Relaxed surfaces of SiCrW (I4/mmm)

Miller indices refer to the conventional cell with roughly a = 3.0 Å, c = 18.6 Å. A slab's termination, or an adsorbate's site, needn't be the most stable one. Unless it was free, the lattice is the bulk crystal's, which may come from another functional.

A (001) slab (2 Cr, 2 Si and 2 W atoms), relaxed in RPBE:
6
Lattice="3.04 0 0 0 3.04 0 0 0 22.0155" pbc="T T F"
Si 0 0 7.423
Cr 1.52 1.52 8.653
W 0 0 10.136
W 1.52 1.52 11.879
Cr 0 0 13.363
Si 1.52 1.52 14.593

A (001) slab with CO added as an adsorbate (1 C, 8 Cr, 1 O, 8 Si and 8 W atoms), relaxed in RPBE with the first 12 atoms held:
26
Lattice="6.0801 0 0 0 6.0801 0 0 0 22.0155" pbc="T T F"
Si 0 0 6.173
Si 3.04 0 6.173
Si 0 3.04 6.173
Si 3.04 3.04 6.173
Cr 1.52 1.52 7.403
Cr 4.56 1.52 7.403
Cr 1.52 4.56 7.403
Cr 4.56 4.56 7.403
W 0 0 8.886
W 3.04 0 8.886
W 0 3.04 8.886
W 3.04 3.04 8.886
W 1.489 1.49 10.647
W 4.59 1.49 10.647
W 1.49 4.59 10.647
W 4.59 4.59 10.647
Cr 3.04 3.04 11.884
Cr 3.04 0 12.129
Cr 0 3.04 12.129
Cr 0 0 12.802
Si 1.7 1.7 13.375
Si 4.379 1.7 13.375
Si 1.701 4.379 13.375
Si 4.379 4.379 13.375
C 0 0 14.68
O 0 0 15.85

A (001) slab with CO added as an adsorbate (1 C, 8 Cr, 1 O, 8 Si and 8 W atoms), relaxed in RPBE with the first 12 atoms held:
26
Lattice="6.0801 0 0 0 6.0801 0 0 0 22.0155" pbc="T T F"
Si 0 0 6.173
Si 3.04 0 6.173
Si 0 3.04 6.173
Si 3.04 3.04 6.173
Cr 1.52 1.52 7.403
Cr 4.56 1.52 7.403
Cr 1.52 4.56 7.403
Cr 4.56 4.56 7.403
W 0 0 8.886
W 3.04 0 8.886
W 0 3.04 8.886
W 3.04 3.04 8.886
W 1.542 1.521 10.601
W 4.538 1.521 10.601
W 1.534 4.56 10.622
W 4.547 4.56 10.622
Cr 0.001 0.005 12.03
Cr 0.001 3.036 12.033
Cr 3.041 3.062 12.156
Cr 3.041 6.059 12.157
Si 1.486 1.519 13.292
Si 4.595 1.519 13.291
Si 1.368 4.562 13.446
Si 4.712 4.562 13.446
C 6.076 4.585 14.987
O 6.075 4.627 16.176

A (001) slab (8 Cr, 8 Si and 8 W atoms), relaxed in RPBE with the first 12 atoms held:
24
Lattice="6.0801 0 0 0 6.0801 0 0 0 22.0155" pbc="T T F"
Si 0 0 6.173
Si 3.04 0 6.173
Si 0 3.04 6.173
Si 3.04 3.04 6.173
Cr 1.52 1.52 7.403
Cr 4.56 1.52 7.403
Cr 1.52 4.56 7.403
Cr 4.56 4.56 7.403
W 0 0 8.886
W 3.04 0 8.886
W 0 3.04 8.886
W 3.04 3.04 8.886
W 1.52 1.52 10.63
W 4.559 1.521 10.63
W 1.521 4.559 10.63
W 4.559 4.559 10.63
Cr 0 0 12.108
Cr 3.04 0 12.113
Cr 0 3.04 12.113
Cr 3.04 3.04 12.12
Si 1.517 1.517 13.342
Si 4.563 1.517 13.342
Si 1.517 4.563 13.342
Si 4.563 4.563 13.342
